Relaxed structures from a DFT study of CH3CHCH3 adsorbed on Mo/Si-terminated tetragonal MoSi2(110)

They can include metastable forms and reference structures, such as a clean host or a free molecule. Learned potentials proposed many of the starting structures, and made any amorphous part.

A slab (C3H7Mo28Si56), relaxed in rev-vdW-DF2 with the first 42 atoms held:
94
Lattice="12.0174 0 0 -6.0044 10.4182 0 0 0 25" pbc="T T F"
Si 10.746 0.245 6
Mo 8.155 0.744 6
Si 5.564 1.243 6
Si 3.021 1.733 6
Mo 0.43 2.232 6
Si 9.857 2.732 6
Si 7.314 3.222 6
Mo 4.723 3.721 6
Si 2.132 4.22 6
Si -0.411 4.71 6
Mo -3.002 5.209 6
Si 6.424 5.708 6
Si 3.881 6.198 6
Mo 1.29 6.697 6
Si -1.301 7.197 6
Si -3.844 7.686 6
Mo 5.583 8.186 6
Si 2.992 8.685 6
Si 0.449 9.175 6
Mo -2.142 9.674 6
Si -4.733 10.173 6
Mo 0 0 8.274
Si 9.426 0.499 8.274
Si 6.884 0.989 8.274
Mo 4.293 1.488 8.274
Si 1.702 1.988 8.274
Si -0.841 2.477 8.274
Mo 8.585 2.977 8.274
Si 5.994 3.476 8.274
Si 3.451 3.966 8.274
Mo 0.86 4.465 8.274
Si -1.731 4.964 8.274
Si 7.744 5.454 8.274
Mo 5.153 5.953 8.274
Si 2.562 6.452 8.274
Si 0.019 6.942 8.274
Mo -2.572 7.441 8.274
Si 6.854 7.941 8.274
Si 4.312 8.431 8.274
Mo 1.721 8.93 8.274
Si -0.871 9.429 8.274
Si -3.413 9.919 8.274
Mo 8.155 0.743 10.515
Mo 0.43 2.232 10.515
Mo 4.724 3.722 10.517
Mo -2.998 5.224 10.529
Mo 1.291 6.699 10.519
Mo 5.582 8.186 10.52
Mo -2.145 9.664 10.525
Si 10.745 0.245 10.569
Si 5.565 1.245 10.564
Si 3.02 1.737 10.565
Si 9.857 2.729 10.564
Si 7.313 3.22 10.565
Si 2.133 4.221 10.57
Si -0.411 4.709 10.565
Si 6.422 5.708 10.562
Si 3.879 6.197 10.574
Si -1.306 7.201 10.588
Si -3.839 7.688 10.589
Si 2.994 8.685 10.573
Si 0.451 9.176 10.564
Si -4.734 10.173 10.562
Mo 4.29 1.48 12.711
Mo 8.588 2.98 12.712
Mo 0.856 4.464 12.717
Mo 5.154 5.945 12.719
Mo 1.719 8.935 12.718
Mo -6 10.416 12.716
Si 9.404 0.495 12.821
Si 6.906 0.989 12.824
Si 1.678 1.992 12.827
Si -0.82 2.474 12.824
Si 5.97 3.475 12.829
Si 3.475 3.964 12.825
Si -1.755 4.935 12.823
Si 7.753 5.42 12.807
Si 0.049 6.937 12.804
Si 6.823 7.935 12.806
Si 4.345 8.419 12.85
Si -0.874 9.449 12.81
Si -3.403 9.95 12.806
Si 2.528 6.461 12.851
Mo -2.577 7.428 12.869
C -2.614 7.178 15.138
H -2.532 8.269 15.325
H -0.449 6.921 15.476
H 7.227 7.249 15.485
H -1.392 5.421 15.604
H 7.936 5.622 15.603
C -1.416 6.509 15.808
C 8.121 6.694 15.811
H -1.463 6.624 16.908
H -3.828 6.795 16.912

A slab (C3H7Mo28Si56), relaxed in rev-vdW-DF2 with the first 42 atoms held:
94
Lattice="12.0174 0 0 -6.0044 10.4182 0 0 0 25" pbc="T T F"
Si 10.746 0.245 6
Mo 8.155 0.744 6
Si 5.564 1.243 6
Si 3.021 1.733 6
Mo 0.43 2.232 6
Si 9.857 2.732 6
Si 7.314 3.222 6
Mo 4.723 3.721 6
Si 2.132 4.22 6
Si -0.411 4.71 6
Mo -3.002 5.209 6
Si 6.424 5.708 6
Si 3.881 6.198 6
Mo 1.29 6.697 6
Si -1.301 7.197 6
Si -3.844 7.686 6
Mo 5.583 8.186 6
Si 2.992 8.685 6
Si 0.449 9.175 6
Mo -2.142 9.674 6
Si -4.733 10.173 6
Mo 0 0 8.274
Si 9.426 0.499 8.274
Si 6.884 0.989 8.274
Mo 4.293 1.488 8.274
Si 1.702 1.988 8.274
Si -0.841 2.477 8.274
Mo 8.585 2.977 8.274
Si 5.994 3.476 8.274
Si 3.451 3.966 8.274
Mo 0.86 4.465 8.274
Si -1.731 4.964 8.274
Si 7.744 5.454 8.274
Mo 5.153 5.953 8.274
Si 2.562 6.452 8.274
Si 0.019 6.942 8.274
Mo -2.572 7.441 8.274
Si 6.854 7.941 8.274
Si 4.312 8.431 8.274
Mo 1.721 8.93 8.274
Si -0.871 9.429 8.274
Si -3.413 9.919 8.274
Mo 8.148 0.747 10.511
Mo 0.427 2.239 10.509
Mo 4.72 3.723 10.52
Mo -3.001 5.206 10.516
Mo 1.29 6.699 10.514
Mo 5.574 8.186 10.519
Mo -2.143 9.673 10.522
Si 10.746 0.251 10.561
Si 5.561 1.241 10.565
Si 3.016 1.73 10.56
Si 9.856 2.731 10.57
Si 7.309 3.224 10.565
Si 2.135 4.221 10.57
Si -0.412 4.712 10.569
Si 6.419 5.719 10.576
Si 3.881 6.198 10.572
Si -1.295 7.196 10.56
Si -3.852 7.687 10.6
Si 2.998 8.686 10.567
Si 0.449 9.175 10.573
Si -4.74 10.164 10.578
Mo -0.011 0.027 12.717
Mo 4.282 1.478 12.715
Mo 8.578 2.979 12.721
Mo 0.864 4.463 12.72
Mo 5.15 5.921 12.745
Mo -2.535 7.43 12.715
Mo 1.737 8.938 12.723
Si 9.406 0.509 12.798
Si 6.901 0.986 12.813
Si 1.686 1.99 12.803
Si -0.818 2.488 12.817
Si 5.97 3.45 12.814
Si 3.476 3.951 12.823
Si -1.753 4.953 12.819
Si 7.763 5.49 12.779
Si 2.538 6.457 12.813
Si 0.054 6.943 12.823
Si 4.375 8.442 12.806
Si -0.886 9.433 12.826
Si -3.416 9.883 12.817
Si 6.876 7.985 13.253
H 5.634 5.886 14.939
C 6.872 7.718 15.197
H 7.808 7.164 15.411
H 4.732 7.363 15.49
C 5.688 6.823 15.567
H -4.268 9.637 15.768
H 5.966 9.617 15.758
C -5.152 9.019 15.992
H 5.765 6.427 16.596
H 6.858 8.83 17.081

A slab (C3H7Mo28Si56), relaxed in rev-vdW-DF2 with the first 42 atoms held:
94
Lattice="12.0174 0 0 -6.0044 10.4182 0 0 0 25" pbc="T T F"
Si 10.746 0.245 6
Mo 8.155 0.744 6
Si 5.564 1.243 6
Si 3.021 1.733 6
Mo 0.43 2.232 6
Si 9.857 2.732 6
Si 7.314 3.222 6
Mo 4.723 3.721 6
Si 2.132 4.22 6
Si -0.411 4.71 6
Mo -3.002 5.209 6
Si 6.424 5.708 6
Si 3.881 6.198 6
Mo 1.29 6.697 6
Si -1.301 7.197 6
Si -3.844 7.686 6
Mo 5.583 8.186 6
Si 2.992 8.685 6
Si 0.449 9.175 6
Mo -2.142 9.674 6
Si -4.733 10.173 6
Mo 0 0 8.274
Si 9.426 0.499 8.274
Si 6.884 0.989 8.274
Mo 4.293 1.488 8.274
Si 1.702 1.988 8.274
Si -0.841 2.477 8.274
Mo 8.585 2.977 8.274
Si 5.994 3.476 8.274
Si 3.451 3.966 8.274
Mo 0.86 4.465 8.274
Si -1.731 4.964 8.274
Si 7.744 5.454 8.274
Mo 5.153 5.953 8.274
Si 2.562 6.452 8.274
Si 0.019 6.942 8.274
Mo -2.572 7.441 8.274
Si 6.854 7.941 8.274
Si 4.312 8.431 8.274
Mo 1.721 8.93 8.274
Si -0.871 9.429 8.274
Si -3.413 9.919 8.274
Mo 8.154 0.743 10.52
Mo 0.426 2.217 10.529
Mo 4.722 3.72 10.517
Mo -3.002 5.209 10.515
Mo 1.291 6.698 10.515
Mo 5.586 8.196 10.525
Mo -2.141 9.674 10.519
Si 10.751 0.241 10.588
Si 5.567 1.244 10.574
Si 3.023 1.734 10.563
Si 9.856 2.732 10.565
Si 7.312 3.221 10.57
Si 2.132 4.221 10.565
Si -0.411 4.713 10.565
Si 6.425 5.705 10.565
Si 3.88 6.196 10.564
Si -1.299 7.197 10.568
Si -3.843 7.686 10.563
Si 2.99 8.684 10.564
Si 0.447 9.175 10.574
Si -4.738 10.172 10.588
Mo 4.291 1.496 12.719
Mo 8.589 2.978 12.717
Mo 0.857 4.461 12.712
Mo 5.156 5.961 12.711
Mo -2.575 7.444 12.716
Mo 1.723 8.925 12.719
Si 9.398 0.506 12.805
Si 1.69 2.019 12.812
Si -0.818 2.506 12.82
Si 5.97 3.477 12.826
Si 3.475 3.966 12.828
Si -1.753 4.967 12.825
Si 7.768 5.452 12.827
Si 2.539 6.452 12.824
Si 0.042 6.948 12.821
Si 6.843 7.913 12.81
Si 4.314 8.408 12.806
Si -0.903 9.44 12.85
Si -3.382 9.923 12.804
Mo 0.004 0.013 12.869
Si 6.918 0.981 12.85
C 0.047 0.251 15.139
H 5.885 9.591 15.33
H 9.93 0.693 15.48
H -3.794 10.415 15.483
H 1.642 1.677 15.607
H -1.019 2.107 15.605
C 1.367 0.625 15.812
C 10.928 1.022 15.81
H 1.291 0.526 16.912
H 10.967 0.904 16.911

A slab (C3H7Mo28Si56), relaxed in rev-vdW-DF2 with the first 42 atoms held:
94
Lattice="12.0174 0 0 -6.0044 10.4182 0 0 0 25" pbc="T T F"
Si 10.746 0.245 6
Mo 8.155 0.744 6
Si 5.564 1.243 6
Si 3.021 1.733 6
Mo 0.43 2.232 6
Si 9.857 2.732 6
Si 7.314 3.222 6
Mo 4.723 3.721 6
Si 2.132 4.22 6
Si -0.411 4.71 6
Mo -3.002 5.209 6
Si 6.424 5.708 6
Si 3.881 6.198 6
Mo 1.29 6.697 6
Si -1.301 7.197 6
Si -3.844 7.686 6
Mo 5.583 8.186 6
Si 2.992 8.685 6
Si 0.449 9.175 6
Mo -2.142 9.674 6
Si -4.733 10.173 6
Mo 0 0 8.274
Si 9.426 0.499 8.274
Si 6.884 0.989 8.274
Mo 4.293 1.488 8.274
Si 1.702 1.988 8.274
Si -0.841 2.477 8.274
Mo 8.585 2.977 8.274
Si 5.994 3.476 8.274
Si 3.451 3.966 8.274
Mo 0.86 4.465 8.274
Si -1.731 4.964 8.274
Si 7.744 5.454 8.274
Mo 5.153 5.953 8.274
Si 2.562 6.452 8.274
Si 0.019 6.942 8.274
Mo -2.572 7.441 8.274
Si 6.854 7.941 8.274
Si 4.312 8.431 8.274
Mo 1.721 8.93 8.274
Si -0.871 9.429 8.274
Si -3.413 9.919 8.274
Mo 8.158 0.746 10.522
Mo 0.434 2.238 10.509
Mo 4.728 3.722 10.521
Mo -2.997 5.207 10.517
Mo 1.287 6.697 10.516
Mo 5.591 8.182 10.519
Mo -2.138 9.673 10.508
Si 10.751 0.234 10.576
Si 5.567 1.241 10.566
Si 3.019 1.732 10.566
Si 9.86 2.729 10.565
Si 7.314 3.222 10.575
Si 2.136 4.223 10.563
Si -0.41 4.71 10.566
Si 6.427 5.706 10.571
Si 3.891 6.207 10.577
Si -1.301 7.197 10.571
Si -3.849 7.687 10.566
Si 3.001 8.683 10.6
Si 0.445 9.178 10.56
Si -4.732 10.177 10.562
Mo 0.017 0.024 12.72
Mo 4.291 1.483 12.715
Mo 8.593 2.97 12.725
Mo 0.866 4.471 12.718
Mo 5.149 5.925 12.742
Mo -2.588 7.443 12.72
Mo 1.683 8.932 12.717
Si 9.417 0.46 12.812
Si 6.905 0.997 12.821
Si 1.685 1.999 12.813
Si -0.821 2.49 12.804
Si 5.966 3.467 12.829
Si 3.465 3.951 12.811
Si -1.755 4.97 12.819
Si 7.768 5.441 12.812
Si 2.556 6.483 12.78
Si 0.032 6.936 12.819
Si 6.8 7.974 12.805
Si -0.903 9.424 12.818
Si -3.391 9.916 12.803
Si 4.307 8.477 13.25
H 4.688 6.077 14.939
C 4.211 8.235 15.194
H 3.138 8.065 15.408
H 6.071 7.118 15.492
C 4.983 6.968 15.567
H 5.751 9.675 15.743
H 4.097 10.341 15.766
C 4.697 9.444 15.986
H 4.763 6.63 16.596
H 4.644 9.266 17.074

A slab (C3H7Mo28Si56), relaxed in rev-vdW-DF2 with the first 42 atoms held:
94
Lattice="12.0174 0 0 -6.0044 10.4182 0 0 0 25" pbc="T T F"
Si 10.746 0.245 6
Mo 8.155 0.744 6
Si 5.564 1.243 6
Si 3.021 1.733 6
Mo 0.43 2.232 6
Si 9.857 2.732 6
Si 7.314 3.222 6
Mo 4.723 3.721 6
Si 2.132 4.22 6
Si -0.411 4.71 6
Mo -3.002 5.209 6
Si 6.424 5.708 6
Si 3.881 6.198 6
Mo 1.29 6.697 6
Si -1.301 7.197 6
Si -3.844 7.686 6
Mo 5.583 8.186 6
Si 2.992 8.685 6
Si 0.449 9.175 6
Mo -2.142 9.674 6
Si -4.733 10.173 6
Mo 0 0 8.274
Si 9.426 0.499 8.274
Si 6.884 0.989 8.274
Mo 4.293 1.488 8.274
Si 1.702 1.988 8.274
Si -0.841 2.477 8.274
Mo 8.585 2.977 8.274
Si 5.994 3.476 8.274
Si 3.451 3.966 8.274
Mo 0.86 4.465 8.274
Si -1.731 4.964 8.274
Si 7.744 5.454 8.274
Mo 5.153 5.953 8.274
Si 2.562 6.452 8.274
Si 0.019 6.942 8.274
Mo -2.572 7.441 8.274
Si 6.854 7.941 8.274
Si 4.312 8.431 8.274
Mo 1.721 8.93 8.274
Si -0.871 9.429 8.274
Si -3.413 9.919 8.274
Mo 8.151 0.729 10.529
Mo 0.429 2.232 10.517
Mo 4.723 3.721 10.515
Mo -3.002 5.21 10.515
Mo 1.293 6.707 10.525
Mo 5.584 8.185 10.52
Mo -2.142 9.673 10.519
Si 10.748 0.245 10.563
Si 5.564 1.244 10.565
Si 3.02 1.732 10.57
Si 9.857 2.733 10.565
Si 7.313 3.224 10.564
Si 2.133 4.216 10.565
Si -0.413 4.708 10.564
Si 6.426 5.709 10.569
Si 3.882 6.198 10.563
Si -1.303 7.195 10.564
Si -3.846 7.687 10.573
Si 2.987 8.683 10.588
Si 0.454 9.171 10.588
Si -4.73 10.174 10.574
Mo -0.002 0.008 12.719
Mo 4.297 1.489 12.717
Mo 8.582 2.973 12.712
Mo 0.863 4.473 12.711
Mo 5.149 5.955 12.716
Mo -2.57 7.437 12.718
Si 9.416 0.532 12.809
Si 6.907 1.018 12.823
Si 1.678 1.989 12.825
Si -0.818 2.478 12.829
Si 5.972 3.479 12.824
Si 3.475 3.962 12.827
Si -1.754 4.964 12.824
Si 7.766 5.459 12.821
Si 2.551 6.422 12.807
Si 0.022 6.921 12.809
Si 6.821 7.952 12.85
Si 4.343 8.436 12.805
Si -0.9 9.435 12.805
Mo 1.725 8.943 12.868
Si -3.38 9.91 12.85
C 1.764 9.181 15.139
H 1.654 8.094 15.327
H 3.939 9.052 15.484
H -0.392 9.494 15.478
H 9.278 0.279 15.606
H 6.593 0.552 15.605
C 3.06 9.63 15.812
C 0.585 9.882 15.81
H 2.99 9.528 16.912
H 0.63 9.765 16.91
